Relaxed structures from a DFT study of Y in place of Al at the 180° domain wall on (21-30) in wurtzite AlN

They can include metastable forms and reference structures, such as a clean host or a free molecule. Learned potentials proposed many of the starting structures, and made any amorphous part.

The defect with the wall at one place (Al107N108Y), relaxed in r2SCAN+rVV10:
216
Lattice="10.0516 0 0 0 8.0474 0 -0.0002 2.8696 26.946" pbc="T T T"
N 2.697 0.239 0.372
Al 4.597 0.249 0.376
N 7.721 0.238 0.371
Al 9.622 0.248 0.374
N 0.182 1.938 0.7
Al 2.084 1.928 0.705
N 5.208 1.939 0.703
Al 7.109 1.927 0.705
N 2.692 5.42 1.373
Al 4.599 5.42 1.38
N 7.716 5.419 1.372
Al 9.624 5.421 1.375
N 0.196 7.131 1.666
Al 2.071 7.126 1.661
N 5.221 7.132 1.671
Al 7.096 7.126 1.661
N 2.705 2.539 2.336
Al 4.584 2.537 2.331
N 7.73 2.539 2.336
Al 9.61 2.536 2.326
N 0.193 4.252 2.657
Al 2.073 4.258 2.658
N 5.218 4.252 2.667
Al 7.098 4.258 2.659
N 2.698 7.709 3.324
Al 4.586 7.71 3.33
N 7.723 7.709 3.324
Al 9.612 7.71 3.324
N 0.186 1.383 3.649
Al 2.075 1.383 3.657
N 5.211 1.385 3.658
Al 7.101 1.383 3.658
N 2.699 4.832 4.318
Al 4.586 4.831 4.323
N 7.723 4.832 4.319
Al 9.611 4.832 4.309
N 0.184 6.553 4.641
Al 2.076 6.556 4.646
N 5.21 6.555 4.65
Al 7.102 6.556 4.648
N 2.698 1.958 5.314
Al 4.587 1.957 5.316
N 7.723 1.958 5.315
Al 9.613 1.956 5.303
N 0.186 3.679 5.618
Al 2.075 3.682 5.637
N 5.21 3.68 5.643
Al 7.097 3.681 5.641
N 2.697 7.131 6.306
Al 4.586 7.13 6.309
N 7.722 7.13 6.309
Al 9.613 7.129 6.299
N 0.185 0.802 6.622
Al 2.075 0.806 6.637
N 5.208 0.806 6.642
Al 7.099 0.806 6.639
N 2.7 4.256 7.292
Al 4.587 4.255 7.299
N 7.718 4.257 7.298
Al 9.606 4.258 7.262
N 0.183 5.969 7.615
Al 2.075 5.977 7.628
N 5.208 5.979 7.634
Al 7.096 5.979 7.633
N 2.694 1.383 8.299
Al 4.585 1.382 8.301
N 7.724 1.38 8.297
Al 9.616 1.377 8.277
N 0.18 3.111 8.562
Al 2.068 3.11 8.615
N 5.213 3.107 8.625
Al 7.101 3.105 8.623
N 7.719 6.548 9.295
Al 9.607 6.533 9.271
N 2.695 6.552 9.286
Al 4.586 6.553 9.293
N 0.18 8.241 9.577
Al 2.069 8.273 9.619
N 5.211 8.276 9.625
Al 7.098 8.275 9.621
Al 9.616 3.683 10.212
N 2.706 3.704 10.261
Al 4.577 3.696 10.272
N 7.717 3.673 10.294
N 0.17 5.405 10.628
Al 2.069 5.411 10.62
N 5.215 5.41 10.627
Al 7.103 5.403 10.63
Al 9.614 8.84 11.214
N 2.705 8.83 11.281
Al 4.577 8.837 11.285
N 7.714 8.864 11.285
N 0.279 2.467 11.369
Al 2.119 2.521 11.564
N 5.131 2.531 11.602
Al 7.009 2.525 11.591
N 2.7 5.999 12.267
Al 4.575 6 12.274
N 7.717 5.972 12.3
Al 9.616 6.05 12.282
Al 2.057 7.714 12.62
N 5.218 7.713 12.628
Al 7.105 7.708 12.619
N 0.161 7.776 12.615
N 2.627 3.11 13.286
Al 4.556 3.109 13.291
N 7.437 3.099 13.283
Y 9.616 3.099 13.289
Al 7.008 4.848 13.63
Al 2.117 4.886 13.64
N 5.137 4.853 13.625
N 0.28 5.078 13.667
N 2.704 8.24 14.29
Al 9.608 8.234 14.343
Al 4.565 8.258 14.299
N 7.723 8.283 14.291
Al 2.143 1.915 14.643
N 5.094 1.94 14.624
Al 6.995 1.915 14.593
N 0.277 1.785 14.78
N 2.705 5.436 15.297
N 7.711 5.403 15.254
Al 4.589 5.451 15.282
Al 9.621 5.459 15.304
Al 2.059 7.115 15.614
N 5.222 7.133 15.604
Al 7.118 7.109 15.599
N 0.159 7.12 15.67
N 7.173 2.514 16.338
Al 0.338 2.52 16.432
N 2.241 2.549 16.389
Al 5.265 2.545 16.371
Al 2.813 4.245 16.704
Al 7.804 4.201 16.67
N 9.716 4.211 16.675
N 4.712 4.253 16.689
N 7.224 7.707 17.35
Al 0.278 7.731 17.395
N 2.188 7.725 17.364
Al 5.314 7.715 17.362
Al 7.829 9.422 17.643
Al 2.823 9.421 17.676
N 4.691 9.42 17.676
N 9.704 9.432 17.708
Al 0.288 4.832 18.313
N 2.171 4.844 18.328
Al 5.329 4.837 18.32
N 7.209 4.829 18.311
Al 7.835 6.55 18.645
N 9.713 6.545 18.666
Al 2.806 6.561 18.651
N 4.69 6.551 18.653
N 2.181 10.009 19.33
Al 5.322 10.008 19.327
N 7.207 10.005 19.312
Al 0.291 10.009 19.35
Al 2.803 3.685 19.649
N 4.694 3.684 19.643
Al 7.832 3.679 19.643
N 9.72 3.687 19.649
Al 0.292 7.125 20.321
N 2.181 7.131 20.314
Al 5.317 7.129 20.312
N 7.205 7.126 20.306
Al 2.803 8.854 20.648
N 4.694 8.852 20.643
Al 7.827 8.851 20.637
N 9.718 8.847 20.655
Al 0.29 4.258 21.306
N 2.18 4.259 21.305
Al 5.315 4.255 21.302
N 7.205 4.256 21.298
Al 2.803 5.981 21.636
N 4.693 5.978 21.633
Al 7.828 5.978 21.632
N 9.717 5.977 21.64
Al 0.288 9.427 22.309
N 2.179 9.43 22.305
Al 5.314 9.427 22.302
N 7.205 9.428 22.297
Al 2.804 3.107 22.625
N 4.692 3.105 22.624
Al 7.829 3.105 22.62
N 9.718 3.105 22.626
Al 0.289 6.553 23.293
N 2.179 6.552 23.293
Al 5.315 6.553 23.289
N 7.204 6.551 23.289
Al 2.804 8.273 23.621
N 4.692 8.274 23.623
Al 7.829 8.273 23.617
N 9.717 8.273 23.627
Al 0.291 3.678 24.286
N 2.172 3.685 24.281
Al 5.317 3.678 24.285
N 7.198 3.684 24.277
Al 2.806 5.4 24.618
N 4.686 5.396 24.611
Al 7.831 5.399 24.615
N 9.711 5.396 24.612
Al 0.294 8.857 25.287
N 2.168 8.853 25.279
Al 5.32 8.857 25.285
N 7.194 8.852 25.275
Al 2.791 10.564 25.567
N 4.7 10.565 25.573
Al 7.816 10.563 25.565
N 9.724 10.564 25.572
Al 0.281 6.008 26.241
N 2.183 5.998 26.245
Al 5.306 6.008 26.242
N 7.207 5.996 26.244
Al 2.794 7.688 26.571
N 4.695 7.698 26.575
Al 7.817 7.687 26.569
N 9.718 7.697 26.573

The defect with the wall at one place (Al107N108Y), relaxed in r2SCAN+rVV10:
216
Lattice="10.0516 0 0 0 8.0474 0 -0.0002 2.8696 26.946" pbc="T T T"
N 2.696 0.239 0.371
Al 4.596 0.249 0.375
N 7.72 0.239 0.371
Al 9.621 0.249 0.374
N 0.181 1.938 0.699
Al 2.083 1.928 0.704
N 5.206 1.939 0.702
Al 7.108 1.929 0.704
N 2.691 5.42 1.372
Al 4.599 5.421 1.379
N 7.715 5.42 1.372
Al 9.623 5.422 1.376
N 0.195 7.131 1.667
Al 2.07 7.127 1.661
N 5.221 7.132 1.67
Al 7.095 7.127 1.662
N 2.704 2.54 2.335
Al 4.584 2.537 2.33
N 7.729 2.541 2.335
Al 9.61 2.538 2.326
N 0.193 4.253 2.658
Al 2.073 4.259 2.658
N 5.217 4.253 2.667
Al 7.098 4.259 2.66
N 2.698 7.71 3.323
Al 4.586 7.711 3.33
N 7.723 7.71 3.325
Al 9.612 7.711 3.325
N 0.186 1.384 3.649
Al 2.076 1.384 3.657
N 5.211 1.386 3.658
Al 7.101 1.384 3.658
N 2.7 4.833 4.318
Al 4.587 4.832 4.323
N 7.723 4.833 4.32
Al 9.612 4.833 4.31
N 0.185 6.555 4.642
Al 2.077 6.557 4.646
N 5.211 6.556 4.65
Al 7.102 6.558 4.649
N 2.699 1.959 5.313
Al 4.588 1.958 5.315
N 7.724 1.959 5.315
Al 9.614 1.957 5.303
N 0.187 3.68 5.619
Al 2.076 3.683 5.638
N 5.211 3.681 5.643
Al 7.099 3.683 5.642
N 2.698 7.132 6.306
Al 4.588 7.132 6.309
N 7.723 7.132 6.309
Al 9.614 7.131 6.3
N 0.187 0.804 6.622
Al 2.076 0.808 6.637
N 5.21 0.808 6.641
Al 7.101 0.808 6.639
N 2.702 4.258 7.293
Al 4.589 4.257 7.299
N 7.72 4.259 7.299
Al 9.608 4.26 7.263
N 0.185 5.971 7.616
Al 2.077 5.978 7.628
N 5.21 5.981 7.634
Al 7.098 5.981 7.634
N 2.696 1.386 8.298
Al 4.588 1.385 8.3
N 7.726 1.383 8.297
Al 9.618 1.38 8.277
N 0.182 3.114 8.564
Al 2.071 3.112 8.616
N 5.216 3.109 8.626
Al 7.104 3.108 8.626
Al 9.61 6.536 9.272
N 2.698 6.553 9.287
Al 4.589 6.554 9.293
N 7.722 6.551 9.296
N 0.184 8.243 9.576
Al 2.073 8.274 9.617
N 5.215 8.278 9.622
Al 7.102 8.278 9.621
Al 9.619 3.687 10.214
N 2.71 3.706 10.263
Al 4.581 3.698 10.273
N 7.72 3.677 10.297
N 0.172 5.41 10.631
Al 2.072 5.413 10.621
N 5.218 5.412 10.629
Al 7.107 5.408 10.633
Al 9.618 8.842 11.212
N 2.711 8.831 11.277
Al 4.582 8.837 11.281
N 7.719 8.869 11.284
N 0.285 2.469 11.369
Al 2.126 2.521 11.566
N 5.136 2.53 11.601
Al 7.014 2.528 11.598
N 2.702 6.001 12.27
Al 4.58 5.999 12.279
N 7.721 5.981 12.303
Al 9.621 6.052 12.29
Al 2.066 7.72 12.618
N 5.223 7.716 12.622
Al 7.11 7.719 12.622
N 0.169 7.785 12.618
N 2.627 3.099 13.291
Al 4.57 3.104 13.289
N 7.442 3.101 13.289
Y 9.628 3.083 13.29
Al 2.121 4.882 13.634
N 5.132 4.854 13.63
Al 7.012 4.852 13.624
N 0.274 5.07 13.673
N 2.71 8.245 14.287
Al 9.622 8.23 14.347
Al 4.578 8.252 14.292
N 7.731 8.292 14.291
N 5.144 1.935 14.639
Al 7.015 1.936 14.649
Al 2.127 1.916 14.68
N 0.297 1.789 14.843
N 2.714 5.411 15.324
Al 4.575 5.416 15.32
N 7.727 5.392 15.275
Al 9.607 5.432 15.337
Al 2.065 7.115 15.604
N 5.215 7.117 15.593
Al 7.119 7.113 15.587
N 0.158 7.107 15.664
N 7.721 2.53 16.259
Al 9.637 2.519 16.344
N 2.718 2.563 16.298
Al 4.596 2.564 16.284
N 0.17 4.234 16.605
Al 2.078 4.241 16.601
Al 7.122 4.231 16.589
N 5.225 4.25 16.594
Al 5.307 7.712 17.346
N 7.208 7.696 17.343
Al 0.28 7.732 17.386
N 2.182 7.72 17.355
Al 2.802 9.402 17.696
N 4.707 9.404 17.686
Al 7.798 9.389 17.694
N 9.689 9.397 17.753
Al 5.312 4.839 18.35
N 7.222 4.834 18.342
Al 0.273 4.84 18.362
N 2.178 4.844 18.35
N 4.681 6.549 18.643
Al 7.835 6.545 18.642
Al 2.804 6.55 18.64
N 9.708 6.549 18.665
Al 0.29 10.007 19.348
N 2.172 10.011 19.326
Al 5.314 10.005 19.318
N 7.189 10.009 19.325
Al 2.801 3.686 19.64
N 4.683 3.678 19.641
Al 7.828 3.678 19.642
N 9.709 3.677 19.657
Al 0.288 7.131 20.32
N 2.178 7.132 20.306
Al 5.312 7.131 20.305
N 7.202 7.13 20.302
Al 2.799 8.853 20.647
N 4.688 8.852 20.642
Al 7.825 8.851 20.645
N 9.714 8.85 20.662
Al 0.288 4.255 21.311
N 2.176 4.255 21.303
Al 5.312 4.253 21.301
N 7.2 4.254 21.3
Al 2.798 5.979 21.629
N 4.689 5.977 21.626
Al 7.822 5.978 21.628
N 9.714 5.976 21.636
Al 0.285 9.427 22.313
N 2.176 9.43 22.303
Al 5.31 9.426 22.3
N 7.201 9.428 22.301
Al 2.8 3.107 22.623
N 4.688 3.105 22.623
Al 7.825 3.106 22.622
N 9.714 3.105 22.629
Al 0.286 6.553 23.291
N 2.176 6.551 23.288
Al 5.312 6.552 23.285
N 7.201 6.551 23.287
Al 2.801 8.272 23.619
N 4.689 8.273 23.622
Al 7.826 8.272 23.618
N 9.714 8.272 23.629
Al 0.289 3.679 24.288
N 2.17 3.685 24.28
Al 5.314 3.678 24.284
N 7.195 3.684 24.279
Al 2.803 5.4 24.615
N 4.683 5.396 24.608
Al 7.828 5.399 24.614
N 9.708 5.396 24.611
Al 0.292 8.857 25.288
N 2.167 8.852 25.277
Al 5.318 8.857 25.284
N 7.191 8.852 25.276
Al 2.789 10.564 25.566
N 4.698 10.564 25.572
Al 7.814 10.563 25.566
N 9.723 10.564 25.574
Al 0.279 6.009 26.241
N 2.181 5.998 26.243
Al 5.304 6.008 26.24
N 7.206 5.997 26.243
Al 2.792 7.688 26.571
N 4.693 7.697 26.575
Al 7.816 7.688 26.57
N 9.717 7.697 26.574
